Relaxed structures: Fm-3m CdF2(111) on C2221 Y3TaO7(110)

4 cells of CdF2(111) on 1 of Y3TaO7(110), with [1-21] along [1-10]; the film is strained by −2.4% and −2.5% in the plane and +3.5% along its normal. The learned potential PET-MAD placed the film on the substrate, for up to three pairs of terminations. DFT then relaxed up to 6 Å on each side of the interface, with the rest of the substrate held and the rest of the film rigid, and the same atoms of each slab alone.

The interface (24 Cd, 48 F, 42 O, 6 Ta and 18 Y atoms), relaxed in r2SCAN+rVV10:
138
Lattice="6.424 0 0 0 7.4245 0 0 0 50.4" pbc="T T F"
O 3.732 2.911 6.771
O 6.274 3.998 7.945
O 6.212 7.154 7.931
O 3.835 5.577 8.04
O 2.575 0.383 8.21
Ta 4.356 3.655 8.242
Y 0.972 1.955 8.38
Y 1.386 5.593 8.382
Ta 4.405 7.366 8.568
O 5.034 1.823 8.913
O 2.386 3.604 8.992
O 4.543 3.871 10.445
O 4.414 7.16 10.412
O 1.075 1.746 10.508
O 1.115 5.653 10.564
Y 5.363 1.853 11.232
Y 2.407 3.727 11.232
Y 5.491 5.468 11.64
Y 2.109 0 11.687
O 3.306 1.867 12.257
O 3.402 5.568 12.312
O 6.317 0.188 12.516
O 6.19 3.405 12.612
O 1.991 7.236 14.01
O 5.908 5.568 14.096
O 1.942 4.02 14.161
Ta 0.054 0 14.51
Y 3.046 1.91 14.502
Ta 0.062 3.712 14.498
Y 3.494 5.622 14.507
O 4.599 0.308 14.848
O 0.632 1.856 14.913
O 4.549 3.524 14.999
O 0.35 7.117 16.396
O 0.224 3.9 16.492
O 3.138 1.856 16.697
O 3.221 5.568 16.756
Y 1.034 1.802 17.328
Y 4.434 3.712 17.381
Y 4.208 0 17.698
Y 1.185 5.515 17.75
O 5.422 1.856 18.323
O 5.505 5.568 18.382
O 1.995 0.188 18.586
O 1.869 3.405 18.682
O 4.094 7.232 20.084
O 4.063 3.985 20.177
O 1.598 5.568 20.163
Y 5.156 1.912 20.573
Ta 2.186 3.711 20.564
Y 5.589 5.592 20.58
Ta 2.156 7.423 20.572
O 0.272 0.283 20.995
O 2.735 1.848 20.988
O 0.255 3.505 21.032
O 2.474 7.101 22.449
O 2.362 3.916 22.552
O 5.245 1.945 22.783
O 5.286 5.503 22.804
Y 3.165 1.71 23.406
Y 0.209 3.718 23.424
Y 6.295 0.01 23.672
Y 3.244 5.569 23.858
O 1.174 1.8 24.341
O 1.102 5.605 24.441
O 4.181 0.117 24.599
F 3.754 3.404 24.811
F 6.211 3.707 25.791
F 6.404 0.002 26.03
F 3.272 5.529 26.175
Cd 0.996 1.898 26.548
Cd 1.049 5.535 26.65
Cd 4.296 0.013 26.786
Cd 4.307 3.747 26.958
F 2.196 0.242 27.497
F 2.126 3.548 27.485
F 5.285 1.885 27.578
F 5.426 5.563 27.685
F 1.178 5.58 29.018
F 4.292 0.007 29.145
F 1.016 1.883 29.17
F 4.255 3.725 29.218
Cd 2.14 0.027 29.898
Cd 5.353 1.855 29.987
Cd 2.115 3.721 29.956
Cd 5.373 5.596 29.976
F 3.201 1.858 30.772
F 0 3.761 30.777
F 3.206 5.596 30.78
F 0.023 7.407 30.772
F 2.141 0.017 32.333
F 5.353 1.873 32.333
F 2.141 3.729 32.333
F 5.353 5.586 32.333
Cd 0 0.017 33.155
Cd 3.212 1.873 33.155
Cd 0 3.729 33.155
Cd 3.212 5.585 33.155
F 4.283 0.016 33.974
F 1.071 1.873 33.974
F 4.283 3.729 33.974
F 1.071 5.585 33.974
F 0 0.017 35.549
F 3.212 1.873 35.549
F 0 3.729 35.549
F 3.212 5.586 35.549
Cd 4.283 0.017 36.37
Cd 1.071 1.873 36.37
Cd 4.283 3.729 36.37
Cd 1.071 5.585 36.37
F 2.141 0.016 37.19
F 5.353 1.873 37.19
F 2.141 3.729 37.19
F 5.353 5.585 37.19
F 4.282 0.014 38.748
F 1.07 1.871 38.748
F 4.282 3.727 38.748
F 1.07 5.583 38.748
Cd 2.14 0.015 39.573
Cd 5.352 1.871 39.573
Cd 2.14 3.727 39.573
Cd 5.352 5.583 39.573
F 6.42 0.016 40.378
F 3.208 1.872 40.378
F 6.42 3.728 40.378
F 3.208 5.584 40.378
F 2.142 0.019 41.935
F 5.354 1.875 41.935
F 2.142 3.731 41.935
F 5.354 5.587 41.935
Cd 0.001 0.017 42.776
Cd 3.213 1.873 42.776
Cd 0.001 3.729 42.776
Cd 3.213 5.585 42.776
F 4.285 0.016 43.613
F 1.074 1.872 43.613
F 4.285 3.728 43.613
F 1.074 5.585 43.613

The strained slab of Fm-3m CdF2(111) alone (24 Cd and 48 F atoms), relaxed in r2SCAN+rVV10:
72
Lattice="6.424 0 0 0 7.4245 0 0 0 30.72" pbc="T T F"
F 0 0.011 6.518
F 3.212 1.867 6.517
F 0 3.723 6.517
F 3.212 5.579 6.517
Cd 4.282 0.011 7.355
Cd 1.071 1.867 7.354
Cd 4.282 3.723 7.354
Cd 1.071 5.579 7.355
F 2.141 0.011 8.174
F 5.353 1.866 8.174
F 2.141 3.722 8.174
F 5.353 5.579 8.174
F 4.284 0.01 9.733
F 1.072 1.867 9.733
F 4.283 3.722 9.733
F 1.071 5.578 9.734
Cd 2.142 0.01 10.555
Cd 5.354 1.866 10.555
Cd 2.142 3.723 10.555
Cd 5.354 5.578 10.555
F 0 0.01 11.373
F 3.212 1.866 11.373
F 0 3.723 11.373
F 3.212 5.579 11.373
F 2.142 0.01 12.931
F 5.354 1.866 12.931
F 2.142 3.722 12.931
F 5.354 5.578 12.931
Cd 0 0.01 13.752
Cd 3.212 1.866 13.752
Cd 0 3.722 13.752
Cd 3.212 5.578 13.752
F 4.283 0.009 14.572
F 1.071 1.865 14.572
F 4.283 3.721 14.572
F 1.071 5.577 14.572
F 0 0.01 16.146
F 3.212 1.866 16.146
F 0 3.722 16.146
F 3.212 5.578 16.146
Cd 4.283 0.01 16.968
Cd 1.071 1.866 16.968
Cd 4.283 3.722 16.968
Cd 1.071 5.578 16.968
F 2.142 0.009 17.788
F 5.354 1.865 17.788
F 2.142 3.721 17.788
F 5.354 5.577 17.788
F 4.282 0.007 19.346
F 1.07 1.863 19.346
F 4.282 3.719 19.346
F 1.07 5.575 19.346
Cd 2.14 0.008 20.171
Cd 5.352 1.864 20.171
Cd 2.14 3.72 20.171
Cd 5.352 5.576 20.171
F 6.42 0.008 20.976
F 3.208 1.864 20.976
F 6.42 3.72 20.976
F 3.208 5.576 20.976
F 2.142 0.011 22.532
F 5.354 1.867 22.532
F 2.142 3.723 22.532
F 5.354 5.579 22.532
Cd 0.001 0.009 23.374
Cd 3.213 1.865 23.374
Cd 0.001 3.721 23.374
Cd 3.213 5.577 23.374
F 4.286 0.009 24.211
F 1.074 1.865 24.211
F 4.286 3.721 24.211
F 1.074 5.577 24.211

The interface (24 Cd, 48 F, 42 O, 6 Ta and 18 Y atoms), relaxed in r2SCAN+rVV10:
138
Lattice="6.424 0 0 0 7.4245 0 0 0 50.4" pbc="T T F"
O 2.3 3.737 7.185
O 5.466 1.874 7.334
O 5.433 5.501 7.542
Y 3.35 1.954 7.893
Y 0.265 3.684 8.04
Y 3.425 5.281 8.303
Y 6.245 7.416 8.381
O 1.406 5.785 8.923
O 1.305 1.722 8.953
O 4.07 0.171 9.161
O 4.047 3.376 9.317
O 6.279 3.981 10.699
O 6.242 7.205 10.696
O 3.817 5.548 10.77
Y 0.97 1.871 11.138
Y 1.382 5.624 11.121
Ta 4.402 3.713 11.19
Ta 4.317 7.417 11.165
O 2.455 0.242 11.611
O 4.941 1.852 11.576
O 2.455 3.516 11.659
O 4.671 7.117 13.049
O 4.545 3.9 13.145
O 1.036 1.856 13.35
O 1.118 5.568 13.408
Y 5.355 1.802 13.981
Y 2.332 3.712 14.033
Y 2.106 0 14.351
Y 5.507 5.515 14.403
O 3.32 1.856 14.976
O 3.402 5.568 15.034
O 6.317 0.188 15.239
O 6.19 3.405 15.335
O 1.991 7.236 16.733
O 5.908 5.568 16.819
O 1.942 4.02 16.883
Ta 0.054 0 17.233
Y 3.046 1.91 17.225
Ta 0.062 3.712 17.221
Y 3.494 5.622 17.23
O 4.599 0.308 17.571
O 0.632 1.856 17.636
O 4.549 3.524 17.721
O 0.35 7.117 19.119
O 0.224 3.9 19.215
O 3.156 1.833 19.427
O 3.199 5.58 19.456
Y 1.073 1.825 20.061
Y 4.398 3.706 20.174
Y 1.155 5.516 20.418
Y 4.257 7.423 20.357
O 5.509 1.816 21.036
O 5.423 5.579 21.034
O 2.025 0.175 21.382
O 1.977 3.468 21.389
O 1.274 5.548 22.625
O 4.226 3.763 22.713
O 4.227 7.346 22.737
Y 5.22 1.853 23.237
Ta 2.26 3.8 23.249
Y 5.48 5.544 23.207
Ta 2.248 7.266 23.273
O 2.697 1.837 23.581
O 0.419 0.198 23.915
O 0.412 3.48 23.919
O 3.047 5.547 24.129
F 2.49 0.091 25.536
F 5.285 1.829 25.507
F 2.492 3.584 25.544
F 5.545 5.555 25.497
Cd 0.216 0.012 26.222
Cd 0.223 3.662 26.212
Cd 3.415 5.546 26.373
Cd 3.361 1.838 26.564
F 1.247 5.551 27.073
F 1.161 1.835 27.156
F 4.561 3.712 27.225
F 4.55 7.386 27.225
F 0.247 3.7 28.741
F 3.391 5.544 28.716
F 0.247 7.395 28.741
F 3.388 1.837 28.795
Cd 1.279 5.547 29.539
Cd 1.251 1.836 29.587
Cd 4.512 3.71 29.561
Cd 4.51 7.384 29.561
F 5.543 1.835 30.373
F 2.366 3.699 30.385
F 5.563 5.548 30.382
F 2.364 7.396 30.383
F 1.285 1.835 31.938
F 4.497 3.691 31.938
F 1.285 5.548 31.938
F 4.497 7.404 31.938
Cd 5.567 1.835 32.76
Cd 2.355 3.691 32.76
Cd 5.567 5.547 32.76
Cd 2.355 7.404 32.76
F 3.426 1.834 33.58
F 0.214 3.691 33.58
F 3.426 5.547 33.58
F 0.214 7.403 33.58
F 5.567 1.835 35.154
F 2.355 3.691 35.154
F 5.567 5.548 35.154
F 2.355 7.404 35.154
Cd 3.426 1.835 35.975
Cd 0.214 3.691 35.975
Cd 3.426 5.547 35.975
Cd 0.214 7.404 35.975
F 1.285 1.834 36.795
F 4.497 3.691 36.795
F 1.285 5.547 36.795
F 4.497 7.403 36.795
F 3.425 1.832 38.353
F 0.213 3.688 38.353
F 3.425 5.545 38.353
F 0.213 7.401 38.353
Cd 1.283 1.833 39.179
Cd 4.495 3.689 39.179
Cd 1.283 5.545 39.179
Cd 4.495 7.402 39.179
F 5.563 1.834 39.983
F 2.351 3.69 39.983
F 5.563 5.546 39.983
F 2.351 7.402 39.983
F 1.285 1.837 41.54
F 4.497 3.693 41.54
F 1.285 5.549 41.54
F 4.497 7.405 41.54
Cd 5.568 1.835 42.381
Cd 2.356 3.691 42.381
Cd 5.568 5.547 42.381
Cd 2.356 7.403 42.381
F 3.429 1.834 43.218
F 0.217 3.691 43.218
F 3.429 5.547 43.218
F 0.217 7.403 43.218
